Relaxed point defects in PbBiCuO2S (P4/nmm)

Each is one defect in a periodic cell, named by the atoms that it adds and removes. Nearby atoms may have rearranged, and its site needn't be the most stable one. Unless it was free, the lattice is the bulk crystal's, which may come from another functional.

One S vacancy (Bi16Cu16O32Pb16S15, charge +2), relaxed in r2SCAN+rVV10:
95
Lattice="7.7775 7.7775 0 -7.7775 7.7775 0 0 0 13.6116" pbc="T T T"
Pb -0.985 6.786 1.314
Pb 2.937 6.787 1.316
Pb -0.985 10.709 1.315
Pb 2.937 10.71 1.315
Pb -0.951 2.894 1.361
Pb -4.879 6.825 1.362
Pb -4.879 10.673 1.36
Pb -0.952 14.601 1.364
O 0.976 6.8 2.513
O -0.966 8.747 2.517
O 2.919 8.749 2.518
O 0.976 10.696 2.513
O -0.967 0.971 2.618
O -2.912 2.921 2.569
O 0.973 2.911 2.609
O -4.855 4.865 2.573
O -0.973 4.855 2.575
O 2.922 4.854 2.573
O -6.805 6.81 2.609
O -2.917 6.801 2.564
O 4.865 6.799 2.569
O -4.863 8.749 2.618
O -2.917 10.696 2.564
O -0.973 12.64 2.575
Bi -2.915 4.861 3.812
Bi 0.974 4.907 3.797
Bi -2.868 8.749 3.794
Bi 0.975 8.748 3.78
Bi 4.813 8.748 3.796
Bi -2.915 12.634 3.811
Bi 0.974 12.589 3.796
Bi -6.804 8.748 3.869
S -0.939 6.829 5.382
S 2.884 6.83 5.38
S -0.94 10.668 5.382
S 2.885 10.667 5.38
S -0.968 2.914 5.518
S -4.864 6.81 5.52
S -4.864 10.688 5.52
S -0.968 14.584 5.517
Cu 0.973 3.361 6.579
Cu -4.407 8.749 6.587
Cu 6.361 8.749 6.583
Cu 0.973 14.137 6.578
Cu -1.011 4.958 6.83
Cu 2.958 4.96 6.824
Cu -2.819 6.753 6.782
Cu 0.977 6.821 6.822
Cu 4.768 6.754 6.781
Cu -0.961 8.747 6.833
Cu 2.903 8.748 6.835
Cu -2.819 10.743 6.783
Cu 0.977 10.673 6.821
Cu 4.769 10.743 6.78
Cu -1.011 12.538 6.831
Cu 2.959 12.537 6.824
S -2.914 4.859 8.238
S 4.863 4.862 8.238
S 0.974 8.748 8.243
S 0.978 4.901 8.255
S -2.864 8.749 8.259
S 4.817 8.749 8.253
S 0.978 12.596 8.254
Bi -1.03 2.971 9.778
Bi -4.798 6.749 9.78
Bi 6.748 6.748 9.777
Bi -0.949 6.827 9.81
Bi 2.897 6.826 9.807
Bi -4.798 10.747 9.778
Bi -0.948 10.668 9.808
Bi 2.898 10.669 9.807
O -0.965 0.971 10.98
O -2.906 2.923 11.046
O 0.973 2.902 10.963
O -0.979 4.843 11.049
O 2.927 4.844 11.05
O -4.852 4.874 11.049
O -6.805 6.818 10.964
O -2.927 6.795 11.046
O 4.872 6.796 11.045
O -4.865 8.749 10.981
O -2.926 10.702 11.047
O -0.979 12.653 11.049
O 0.973 6.797 11.089
O -0.972 8.749 11.09
O 2.922 8.748 11.089
O 0.974 10.7 11.089
Pb -6.804 8.748 12.209
Pb 0.974 4.812 12.262
Pb -2.916 4.861 12.283
Pb -2.955 8.747 12.265
Pb 0.975 8.748 12.32
Pb 4.902 8.748 12.267
Pb -2.915 12.638 12.286
Pb 0.973 12.685 12.262

One Cu vacancy (Bi16Cu15O32Pb16S16, charge -1), loosely relaxed in r2SCAN+rVV10:
95
Lattice="7.7775 7.7775 0 -7.7775 7.7775 0 0 0 13.6116" pbc="T T T"
Pb -0.963 2.916 1.382
Pb -4.86 6.813 1.375
Pb -0.983 6.806 1.382
Pb 2.916 6.81 1.371
Pb -4.86 10.684 1.374
Pb -0.982 10.691 1.381
Pb 2.917 10.691 1.367
Pb -0.962 14.583 1.383
O -0.958 0.972 2.61
O 0.982 2.913 2.599
O -0.972 4.86 2.592
O 2.916 4.866 2.573
O -6.795 6.807 2.601
O -2.927 6.807 2.602
O 0.971 6.813 2.576
O 4.861 6.813 2.575
O -4.86 8.749 2.609
O -0.984 8.749 2.61
O 2.917 8.75 2.588
O -2.927 10.691 2.599
O 0.972 10.685 2.576
O 4.86 10.684 2.576
O -0.971 12.637 2.592
O 2.917 12.631 2.575
Bi 0.966 8.749 3.842
Bi 4.863 8.75 3.843
Bi 0.988 4.849 3.863
Bi 4.839 4.85 3.861
Bi -2.937 4.873 3.865
Bi -6.781 8.751 3.904
Bi -2.947 8.753 3.905
Bi 0.99 12.65 3.863
S -0.961 2.921 5.413
S 2.915 2.951 5.393
S -4.86 6.768 5.392
S -0.98 6.795 5.412
S 2.917 6.804 5.422
S -0.984 10.699 5.413
S 2.917 10.691 5.422
S -0.966 14.572 5.411
Cu -0.954 0.973 6.788
Cu -2.905 2.927 6.793
Cu 1.027 2.858 6.802
Cu 2.918 4.845 6.831
Cu -4.855 4.883 6.835
Cu -0.972 4.86 6.815
Cu 0.966 6.796 6.792
Cu 4.873 6.797 6.794
Cu -6.759 6.855 6.785
Cu -2.956 6.881 6.78
Cu 2.919 8.749 6.816
Cu -0.979 8.75 6.789
Cu -2.962 10.65 6.797
Cu 0.968 10.701 6.791
Cu -0.969 12.638 6.814
S 0.947 0.966 8.215
S -2.905 4.87 8.193
S 0.97 4.852 8.194
S 0.974 8.747 8.186
S 4.87 8.748 8.186
S -2.882 8.75 8.216
S -2.905 12.631 8.196
S 0.971 12.642 8.193
Bi -0.96 2.902 9.742
Bi -4.857 6.842 9.7
Bi -0.979 6.825 9.741
Bi 6.82 6.824 9.745
Bi -4.859 10.666 9.702
Bi -0.978 10.68 9.743
Bi 2.919 6.799 9.764
Bi 2.921 10.704 9.763
O 0.975 2.908 11
O -4.857 4.871 11.007
O -0.972 4.861 11.024
O 2.916 4.851 11.01
O -6.801 6.816 10.999
O -2.917 6.818 11
O 0.979 6.805 11.025
O 4.854 6.806 11.026
O -0.965 8.75 11.04
O 2.917 8.75 11.028
O -4.856 8.751 11.011
O 6.8 8.751 11.041
O -2.917 10.683 11.001
O 0.98 10.694 11.024
O 4.856 10.695 11.026
O -0.971 12.638 11.026
Pb -2.918 4.873 12.229
Pb 0.972 4.852 12.232
Pb -6.798 8.749 12.231
Pb 0.976 8.75 12.242
Pb -2.92 8.75 12.243
Pb 4.857 8.75 12.24
Pb -2.918 12.628 12.226
Pb 0.976 12.65 12.225

One Bi vacancy (Bi15Cu16O32Pb16S16, charge -3), loosely relaxed in r2SCAN+rVV10:
95
Lattice="7.7775 7.7775 0 -7.7775 7.7775 0 0 0 13.6116" pbc="T T T"
Pb -0.97 2.917 1.285
Pb -4.861 6.808 1.291
Pb -4.862 10.689 1.293
Pb -0.971 14.579 1.283
Pb -0.976 6.801 1.41
Pb 2.924 6.796 1.406
Pb -0.978 10.696 1.411
Pb 2.926 10.7 1.409
O 0.971 3.12 2.307
O -4.665 8.748 2.317
O 6.603 8.748 2.299
O 0.97 14.375 2.303
O -2.919 2.958 2.602
O -4.817 4.855 2.609
O -1.011 4.869 2.609
O 2.959 4.865 2.61
O -2.91 6.766 2.604
O 0.975 6.792 2.602
O 4.857 6.761 2.602
O -0.985 8.748 2.613
O 2.937 8.748 2.606
O -2.912 10.731 2.605
O 0.975 10.706 2.6
O -1.013 12.628 2.609
Bi 0.971 4.712 3.781
Bi -3.067 8.748 3.784
Bi 5.012 8.747 3.775
Bi 0.971 12.785 3.778
Bi -2.915 4.861 3.861
Bi 0.975 8.75 3.869
Bi -2.916 12.636 3.861
S -0.963 2.912 5.42
S 2.911 2.916 5.427
S -4.867 6.804 5.426
S -0.964 14.585 5.419
S -0.964 6.809 5.482
S 2.911 6.811 5.479
S -0.964 10.685 5.481
S 2.911 10.683 5.478
Cu 0.973 2.852 6.748
Cu -6.806 6.87 6.748
Cu -0.912 0.971 6.757
Cu -2.888 2.912 6.768
Cu -0.973 4.831 6.797
Cu 2.918 4.839 6.799
Cu -4.861 4.879 6.796
Cu -2.937 6.796 6.773
Cu 0.976 6.77 6.812
Cu 4.89 6.805 6.768
Cu -4.926 8.749 6.755
Cu -1.013 8.747 6.836
Cu 2.952 8.748 6.833
Cu -2.937 10.694 6.774
Cu 0.976 10.727 6.811
Cu -0.971 12.664 6.793
S 0.975 4.822 8.24
S -2.912 4.856 8.249
S -2.96 8.746 8.236
S 0.974 8.748 8.237
S 4.911 8.747 8.234
S -2.911 12.638 8.248
S 0.975 12.675 8.239
S -6.803 8.75 8.267
Bi -0.968 2.913 9.776
Bi -4.862 6.807 9.774
Bi -0.973 6.801 9.767
Bi 2.921 6.803 9.767
Bi -4.862 10.69 9.773
Bi -0.974 10.696 9.766
Bi 2.921 10.695 9.767
Bi -0.968 14.584 9.776
O 2.915 4.864 11.049
O -2.913 6.806 11.041
O 0.973 6.808 11.037
O 4.856 6.805 11.043
O -0.968 8.749 11.045
O 2.913 8.748 11.044
O -2.914 10.691 11.04
O 0.972 10.689 11.035
O 4.857 10.69 11.042
O 2.916 12.633 11.049
O -0.972 0.971 11.07
O 0.973 2.915 11.059
O -0.969 4.864 11.051
O -6.805 6.805 11.06
O -4.861 8.749 11.065
O -0.971 12.633 11.051
Pb 0.972 0.971 12.28
Pb -2.917 4.859 12.274
Pb 0.972 4.866 12.278
Pb 4.858 4.859 12.276
Pb -2.911 8.748 12.274
Pb 0.971 8.749 12.26
Pb 4.853 8.748 12.279
Pb 0.972 12.63 12.275

One Pb vacancy (Bi16Cu16O32Pb15S16, charge -2), loosely relaxed in r2SCAN+rVV10:
95
Lattice="7.7775 7.7775 0 -7.7775 7.7775 0 0 0 13.6116" pbc="T T T"
Pb -0.955 2.898 1.324
Pb 2.901 2.9 1.322
Pb -4.877 6.823 1.319
Pb -0.968 6.804 1.336
Pb 2.918 6.807 1.341
Pb 6.822 6.822 1.321
Pb -0.969 10.695 1.334
Pb 2.917 10.694 1.342
O -2.908 2.916 2.546
O -2.923 6.806 2.542
O 4.87 6.806 2.545
O -2.922 10.694 2.542
O -0.968 0.971 2.573
O 0.973 2.913 2.562
O -4.861 4.87 2.554
O -0.97 4.852 2.553
O 2.917 4.853 2.554
O -6.805 6.81 2.561
O 0.973 6.804 2.556
O -4.863 8.75 2.568
O -0.972 8.75 2.561
O 2.918 8.75 2.565
O 0.971 10.696 2.557
O -0.969 12.647 2.552
Bi 0.972 0.973 3.839
Bi -2.918 4.862 3.816
Bi 0.972 4.861 3.828
Bi 4.861 4.86 3.816
Bi -2.918 8.75 3.827
Bi 0.971 8.749 3.829
Bi 4.861 8.75 3.831
Bi 0.972 12.639 3.829
S -0.966 2.911 5.388
S -4.865 6.813 5.384
S -0.978 6.801 5.363
S 2.921 6.8 5.366
S 6.812 6.813 5.388
S -4.864 10.689 5.384
S -0.977 10.699 5.363
S 2.921 10.7 5.366
Cu -2.912 2.93 6.8
Cu 0.979 2.939 6.798
Cu -4.849 4.867 6.824
Cu -0.982 4.861 6.824
Cu 2.929 4.857 6.823
Cu -2.914 6.797 6.799
Cu 0.974 6.82 6.779
Cu 4.866 6.794 6.8
Cu -0.953 8.75 6.796
Cu -4.837 8.752 6.822
Cu 2.899 8.75 6.8
Cu 6.789 8.751 6.825
Cu -2.913 10.705 6.799
Cu 0.975 10.681 6.779
Cu -0.981 12.64 6.823
Cu 0.979 14.566 6.8
S -2.914 4.864 8.177
S 0.975 4.892 8.153
S -6.797 8.752 8.177
S -2.879 8.751 8.155
S 0.974 8.75 8.174
S 4.832 8.75 8.152
S -2.914 12.638 8.177
S 0.975 12.61 8.153
Bi -0.997 6.777 9.797
Bi 2.949 6.776 9.797
Bi -0.995 10.724 9.798
Bi 2.948 10.726 9.795
Bi -0.884 2.834 9.888
Bi -4.941 6.896 9.898
Bi -4.939 10.607 9.897
Bi -0.882 14.669 9.89
O 0.974 3 11.048
O 0.974 6.794 11.023
O -0.982 8.75 11.032
O 2.932 8.751 11.029
O 0.974 10.709 11.023
O 0.975 14.503 11.047
O -2.922 2.937 11.073
O -4.837 4.853 11.083
O -0.989 4.87 11.082
O 2.937 4.87 11.084
O -2.907 6.786 11.079
O 4.857 6.789 11.073
O -4.777 8.751 11.064
O 6.726 8.752 11.051
O -2.905 10.712 11.08
O -0.988 12.632 11.082
Pb 0.976 8.752 12.215
Pb 0.973 4.83 12.275
Pb -2.913 4.86 12.291
Pb 4.864 4.864 12.283
Pb -2.942 8.748 12.277
Pb 4.894 8.751 12.273
Pb 0.975 12.676 12.27

One interstitial O atom (Bi16Cu16O33Pb16S16, charge -2), loosely relaxed in r2SCAN+rVV10:
97
Lattice="7.7775 7.7775 0 -7.7775 7.7775 0 0 0 13.6116" pbc="T T T"
O -4.875 8.747 0.004
Pb -4.857 6.818 1.31
Pb -4.855 10.676 1.312
Pb -0.949 2.918 1.356
Pb -0.992 6.8 1.35
Pb 2.919 6.777 1.393
Pb -0.991 10.693 1.352
Pb 2.918 10.722 1.391
Pb -0.946 14.578 1.356
O -0.962 0.97 2.569
O -2.888 2.904 2.573
O 0.966 2.909 2.594
O -0.967 4.859 2.574
O -2.9 6.807 2.602
O 0.946 6.815 2.575
O 4.891 6.815 2.573
O -0.975 8.746 2.571
O 2.918 8.75 2.581
O -2.9 10.687 2.599
O 0.946 10.681 2.575
O -0.969 12.636 2.573
O 0.967 14.585 2.595
O 2.92 4.971 2.732
O -4.856 8.747 2.691
O 2.921 12.526 2.736
Bi -2.917 4.852 3.85
Bi 0.98 4.867 3.848
Bi 4.859 4.866 3.847
Bi -6.782 8.748 3.839
Bi -2.934 8.75 3.844
Bi 0.957 8.75 3.832
Bi 4.881 8.75 3.829
Bi 0.979 12.629 3.847
S -0.987 2.906 5.425
S 2.915 2.923 5.432
S -4.861 6.79 5.432
S -0.956 6.806 5.424
S 2.915 6.826 5.407
S 6.79 6.807 5.424
S -0.957 10.686 5.424
S 2.914 10.665 5.409
Cu 0.963 2.924 6.793
Cu -0.973 4.857 6.818
Cu 2.914 4.878 6.796
Cu -2.902 6.794 6.79
Cu 0.985 6.809 6.797
Cu 4.851 6.809 6.795
Cu -4.861 8.745 6.814
Cu -0.944 8.747 6.832
Cu 2.916 8.746 6.811
Cu 6.778 8.745 6.834
Cu -2.904 10.699 6.79
Cu 0.984 10.685 6.797
Cu 4.85 10.685 6.795
Cu -0.973 12.635 6.818
Cu 2.913 12.615 6.797
Cu 0.963 14.569 6.793
S 0.961 0.968 8.177
S -2.923 4.848 8.184
S 0.979 4.87 8.187
S 4.855 4.868 8.184
S -2.901 8.746 8.176
S 1.002 8.746 8.204
S 4.834 8.746 8.2
S 0.978 12.623 8.187
Bi -0.984 2.913 9.759
Bi -4.862 6.826 9.766
Bi -0.966 6.812 9.768
Bi 2.917 6.785 9.779
Bi 6.794 6.807 9.762
Bi -4.861 10.673 9.767
Bi -0.968 10.685 9.769
Bi 2.915 10.713 9.776
O -4.865 8.749 10.927
O -0.867 8.748 10.894
O 6.688 8.749 10.879
O -2.93 2.945 11.027
O 0.972 2.928 11
O -4.863 4.867 11.044
O -0.975 4.862 11.045
O 2.913 4.851 11.045
O -2.926 6.794 11.005
O 0.983 6.778 11.028
O 4.847 6.777 11.028
O 2.918 8.75 11.032
O -2.924 10.701 11.006
O 0.984 10.721 11.028
O -0.971 12.635 11.045
O 0.973 14.569 11.001
Pb 0.947 8.749 12.215
Pb 4.884 8.749 12.218
Pb -2.918 12.615 12.247
Pb 0.968 4.838 12.255
Pb -2.918 4.883 12.257
Pb -6.793 8.748 12.295
Pb -2.94 8.747 12.299
Pb 0.97 12.66 12.258

One interstitial S atom (Bi16Cu16O32Pb16S17, charge -2), loosely relaxed in r2SCAN+rVV10:
97
Lattice="7.7775 7.7775 0 -7.7775 7.7775 0 0 0 13.6116" pbc="T T T"
S 0.961 0.97 0.85
Pb -1.018 2.96 1.385
Pb 2.954 2.954 1.385
Pb -4.823 6.762 1.382
Pb -1.002 6.772 1.4
Pb 2.943 6.773 1.406
Pb -1 10.724 1.398
Pb 2.944 10.727 1.398
Pb -1.017 14.536 1.386
O 0.971 3.105 2.636
O 0.97 6.805 2.568
O -4.673 8.746 2.636
O -0.968 8.748 2.569
O 6.611 8.749 2.64
O 2.907 8.751 2.568
O 0.971 10.691 2.569
O 0.971 14.391 2.636
O -0.992 4.904 2.695
O 2.935 4.902 2.694
O -2.873 6.783 2.684
O 4.812 6.784 2.686
O -2.872 10.712 2.684
O 4.811 10.714 2.685
O -0.991 12.591 2.694
O 2.934 12.594 2.694
Bi 0.965 0.97 3.585
Bi 0.968 8.747 3.823
Bi -2.92 4.86 3.92
Bi 0.969 4.894 3.904
Bi 4.858 4.859 3.92
Bi -2.881 8.747 3.899
Bi 4.817 8.748 3.898
Bi 0.969 12.602 3.905
S -0.972 2.905 5.451
S -4.866 6.808 5.453
S -0.934 6.839 5.458
S 2.875 6.841 5.458
S 6.804 6.811 5.452
S -4.866 10.685 5.452
S -0.935 10.655 5.457
S 2.875 10.653 5.458
Cu 0.969 2.908 6.813
Cu -0.958 4.866 6.782
Cu 2.901 4.867 6.785
Cu -6.809 6.809 6.813
Cu -2.901 6.813 6.771
Cu 4.843 6.822 6.768
Cu -4.861 8.746 6.834
Cu 6.797 8.747 6.835
Cu -2.902 10.68 6.77
Cu 4.844 10.673 6.767
Cu -0.959 12.628 6.783
Cu 2.901 12.626 6.785
Cu 0.972 6.851 6.852
Cu -0.92 8.747 6.858
Cu 2.863 8.748 6.859
Cu 0.971 10.645 6.852
S -2.913 4.854 8.167
S 0.975 4.908 8.19
S 4.864 4.863 8.167
S -6.804 8.747 8.201
S -2.859 8.747 8.189
S 4.809 8.748 8.199
S 0.974 12.587 8.19
S 0.976 8.748 8.319
Bi -4.796 6.743 9.644
Bi -4.796 10.755 9.646
Bi -1.032 2.971 9.654
Bi 6.746 6.749 9.655
Bi -0.958 6.812 9.799
Bi 2.907 6.815 9.806
Bi -0.957 10.685 9.8
Bi 2.905 10.683 9.804
O 0.97 3.054 10.765
O -4.703 8.748 10.763
O 6.674 8.749 10.795
O 0.971 14.443 10.766
O -2.927 2.935 11.026
O -4.841 4.855 11.028
O -0.993 4.865 11.028
O 2.936 4.865 11.028
O -2.907 6.783 11.017
O 4.851 6.788 11.027
O -2.906 10.712 11.018
O -0.991 12.632 11.028
O 0.971 6.798 11.088
O -0.976 8.748 11.09
O 2.92 8.75 11.097
O 0.971 10.699 11.088
Pb -6.783 8.749 11.79
Pb 0.97 4.787 12.21
Pb -2.981 8.748 12.214
Pb 4.928 8.75 12.223
Pb 0.971 12.71 12.214
Pb -2.918 4.863 12.262
Pb 0.969 8.749 12.32
Pb -2.916 12.635 12.255

One interstitial Cu atom (Bi16Cu17O32Pb16S16, charge +1), loosely relaxed in r2SCAN+rVV10:
97
Lattice="7.7775 7.7775 0 -7.7775 7.7775 0 0 0 13.6116" pbc="T T T"
Pb -0.961 2.938 1.293
Pb -4.844 6.791 1.292
Pb -0.953 6.795 1.311
Pb 2.932 6.79 1.294
Pb -4.84 10.709 1.281
Pb -0.959 10.688 1.295
Pb 2.934 10.71 1.278
Pb -0.95 14.57 1.299
O -0.953 0.979 2.514
O -2.907 2.929 2.521
O 0.991 2.933 2.507
O -4.846 4.858 2.546
O 2.934 4.858 2.546
O -6.787 6.795 2.529
O -2.906 6.802 2.524
O 0.994 6.793 2.533
O 4.877 6.793 2.514
O -0.957 8.745 2.536
O -4.826 8.754 2.489
O 2.912 8.752 2.486
O -2.904 10.696 2.523
O 0.991 10.687 2.505
O -0.956 12.631 2.539
O -0.957 4.857 2.557
Bi 4.835 8.748 3.701
Bi -6.755 8.759 3.704
Bi -2.901 4.896 3.79
Bi 0.997 4.881 3.795
Bi -2.888 8.748 3.789
Bi 0.981 8.736 3.785
Bi -2.916 12.595 3.781
Bi 0.991 12.583 3.763
S -4.808 6.823 5.41
S -0.962 6.817 5.383
S 2.887 6.814 5.377
S -4.824 10.718 5.363
S -0.95 10.665 5.359
S 2.891 10.686 5.377
S -0.928 2.845 5.511
S 6.791 6.881 5.502
Cu 0.275 0.73 6.513
Cu 5.709 8.795 6.515
Cu 1.013 14.002 6.478
Cu -2.935 3.281 6.59
Cu 4.787 6.504 6.655
Cu 1.048 3.055 6.799
Cu 2.904 4.816 6.836
Cu -0.909 4.94 6.802
Cu -2.887 6.843 6.83
Cu 1.005 6.842 6.808
Cu -4.907 8.741 6.786
Cu -0.936 8.737 6.841
Cu 3.084 8.743 6.78
Cu -2.925 10.629 6.771
Cu 1.012 10.632 6.809
Cu -4.81 4.834 6.875
Cu -0.993 12.429 6.864
S -2.881 4.894 8.227
S 0.998 4.908 8.23
S 1.012 8.749 8.212
S -2.896 8.777 8.206
S -2.897 12.62 8.218
S 0.982 12.592 8.234
S -6.625 8.887 8.444
S 4.733 8.766 8.451
Bi -0.945 2.943 9.802
Bi 2.944 2.946 9.844
Bi -4.843 6.843 9.806
Bi -0.94 6.833 9.819
Bi 2.944 6.826 9.827
Bi 6.816 6.827 9.788
Bi -0.948 10.676 9.824
Bi 2.954 10.696 9.817
O -6.798 6.832 11.048
O -0.947 12.671 11.025
O -0.951 0.995 11.056
O -2.896 2.938 11.082
O 0.984 2.949 11.086
O -4.852 4.889 11.083
O -0.959 4.878 11.064
O 2.945 4.89 11.14
O -2.896 6.826 11.056
O 0.976 6.823 11.084
O 4.907 6.822 11.064
O -4.833 8.768 11.097
O -0.95 8.75 11.085
O 2.934 8.757 11.103
O -2.866 10.704 11.106
O 0.974 10.7 11.083
Pb 0.982 0.988 12.283
Pb -2.905 4.886 12.278
Pb 0.976 4.881 12.303
Pb -2.894 8.751 12.298
Pb 0.993 8.764 12.301
Pb 4.894 8.766 12.289
Pb -2.865 12.663 12.288
Pb 0.98 12.664 12.271

One interstitial Bi atom (Bi17Cu16O32Pb16S16, charge +3), loosely relaxed in r2SCAN+rVV10:
97
Lattice="7.7775 7.7775 0 -7.7775 7.7775 0 0 0 13.6116" pbc="T T T"
Pb -1.023 2.967 1.193
Pb 2.966 2.967 1.19
Pb -4.811 6.751 1.189
Pb -0.969 6.802 1.248
Pb -0.97 10.694 1.249
Pb -1.022 14.528 1.192
Pb 2.916 6.806 1.251
Pb 2.916 10.691 1.25
O 0.972 2.942 2.366
O -4.835 8.747 2.367
O 6.778 8.747 2.365
O 0.972 14.553 2.364
O -2.919 2.923 2.49
O -4.853 4.858 2.494
O -0.978 4.861 2.499
O 2.923 4.861 2.494
O -2.915 6.794 2.482
O 0.973 6.815 2.492
O 4.859 6.797 2.49
O -0.955 8.748 2.491
O 2.903 8.748 2.5
O -2.916 10.702 2.485
O 0.973 10.683 2.491
O -0.978 12.636 2.5
Bi 0.967 0.97 3.375
Bi -2.918 4.859 3.743
Bi 0.971 4.923 3.674
Bi 4.858 4.863 3.743
Bi -2.859 8.748 3.663
Bi 4.797 8.749 3.678
Bi 0.973 12.576 3.672
Bi 0.969 8.75 3.798
S -0.97 6.81 5.343
S -0.972 10.688 5.347
S 2.911 6.806 5.353
S 2.913 10.69 5.353
S -1.029 2.978 5.484
S -4.783 6.736 5.49
S -4.784 10.756 5.491
S -1.029 14.513 5.485
Cu 0.988 3.683 6.408
Bi -6.775 8.744 6.448
Cu -4.047 8.748 6.406
Cu 6.064 8.748 6.426
Cu 0.989 13.803 6.403
Cu 0.964 6.838 6.772
Cu -1.02 8.751 6.782
Cu 2.911 8.75 6.82
Cu 0.968 10.661 6.773
Cu -1.04 4.983 6.889
Cu 2.976 5.007 6.941
Cu -2.805 6.704 6.857
Cu 4.752 6.718 6.855
Cu -2.807 10.796 6.854
Cu 4.752 10.78 6.852
Cu -1.041 12.519 6.904
Cu 2.98 12.493 6.943
S 0.959 8.748 8.187
S -2.903 4.857 8.294
S 0.969 4.931 8.276
S -2.855 8.743 8.309
S 4.809 8.745 8.286
S -2.909 12.637 8.296
S 0.972 12.562 8.277
S -6.79 8.747 8.899
Bi -0.981 2.928 9.914
Bi -4.844 6.791 9.917
Bi -0.963 6.82 9.863
Bi 2.906 6.82 9.863
Bi -4.844 10.704 9.915
Bi -0.964 10.674 9.862
Bi 2.907 10.674 9.863
Bi -0.981 14.568 9.915
O -0.967 4.872 11.132
O 2.914 4.878 11.128
O -2.905 6.805 11.129
O 0.971 6.819 11.102
O 4.852 6.81 11.123
O -0.967 8.748 11.113
O 2.91 8.748 11.113
O -2.906 10.691 11.129
O 0.971 10.677 11.1
O 4.853 10.687 11.123
O -0.967 12.623 11.131
O 2.914 12.617 11.128
O 0.976 2.938 11.175
O -4.837 8.748 11.178
O 6.789 8.748 11.177
O 0.975 14.556 11.176
Pb -2.916 4.857 12.329
Pb 0.974 4.886 12.346
Pb 4.861 4.862 12.329
Pb 0.971 8.749 12.333
Pb 4.844 8.748 12.347
Pb 0.973 12.608 12.347
Pb -6.804 8.748 12.374
Pb -2.897 8.748 12.352

One interstitial Bi atom (Bi17Cu16O32Pb16S16, charge +2, atomic moments summing to 0.7 μB), relaxed in r2SCAN+rVV10:
97
Lattice="7.7775 7.7775 0 -7.7775 7.7775 0 0 0 13.6116" pbc="T T T"
Pb -1.012 2.953 1.204
Pb -4.821 6.766 1.2
Pb -0.975 6.81 1.242
Pb 2.918 6.81 1.237
Pb 6.765 6.765 1.203
Pb -4.822 10.728 1.2
Pb -0.976 10.686 1.24
Pb 2.918 10.686 1.236
O 0.973 2.925 2.397
O -4.852 8.747 2.407
O 6.794 8.748 2.405
O 0.973 14.57 2.397
O -0.966 4.868 2.467
O 2.911 4.866 2.459
O -2.916 6.81 2.467
O 0.973 6.832 2.474
O 4.857 6.806 2.469
O -0.953 8.749 2.495
O 2.898 8.748 2.491
O -2.916 10.686 2.466
O 0.973 10.665 2.473
O 4.857 10.69 2.47
O -0.966 12.628 2.466
O 2.911 12.629 2.46
Bi 0.97 0.97 3.473
Bi 0.972 4.923 3.658
Bi -2.865 8.749 3.677
Bi 4.801 8.747 3.677
Bi 0.971 12.574 3.659
Bi -2.921 4.857 3.751
Bi 4.856 4.862 3.751
Bi 0.97 8.748 3.774
S -1.075 3.032 5.404
S 3.023 3.032 5.419
S -4.756 6.689 5.422
S -0.975 6.806 5.354
S 2.921 6.803 5.351
S -0.974 10.691 5.356
S 2.921 10.693 5.352
S -1.078 14.46 5.402
Cu 0.972 13.851 6.35
Cu 0.974 3.645 6.351
Cu 6.096 8.748 6.403
Cu -4.145 8.75 6.445
Bi 0.969 0.97 6.643
Cu -3.007 3.01 6.848
Cu -2.826 6.705 6.847
Cu 4.772 6.709 6.85
Cu 0.975 6.796 6.771
Cu -1.017 8.75 6.773
Cu 2.954 8.748 6.781
Cu 0.976 10.702 6.771
Cu -2.825 10.795 6.846
Cu -1.041 4.974 6.902
Cu 2.984 4.98 6.917
Cu -1.041 12.525 6.91
Cu 2.984 12.519 6.92
S 0.978 8.748 8.142
S -2.907 4.855 8.307
S 0.975 4.882 8.251
S -2.865 8.747 8.296
S 4.831 8.746 8.276
S -2.91 12.639 8.308
S 0.975 12.614 8.252
S -6.791 8.746 9.068
Bi -0.978 2.913 9.937
Bi -4.843 6.803 9.939
Bi -0.971 6.811 9.854
Bi 2.92 6.812 9.851
Bi 6.799 6.805 9.937
Bi -4.844 10.692 9.939
Bi -0.972 10.684 9.853
Bi 2.92 10.684 9.851
O -0.966 4.876 11.134
O 2.918 4.882 11.134
O -2.891 6.806 11.138
O 0.973 6.814 11.071
O 4.843 6.812 11.13
O -0.965 8.748 11.083
O 2.912 8.748 11.079
O -2.892 10.689 11.138
O 0.974 10.682 11.069
O 4.844 10.684 11.129
O -0.966 12.619 11.134
O 2.918 12.613 11.134
O 0.977 2.946 11.214
O -4.819 8.747 11.233
O 6.773 8.748 11.236
O 0.977 14.548 11.215
Pb -2.914 4.855 12.34
Pb 4.864 4.863 12.339
Pb 0.973 8.748 12.3
Pb 0.976 4.899 12.355
Pb -6.802 8.747 12.413
Pb -2.874 8.748 12.372
Pb 4.82 8.748 12.367
Pb 0.975 12.595 12.356
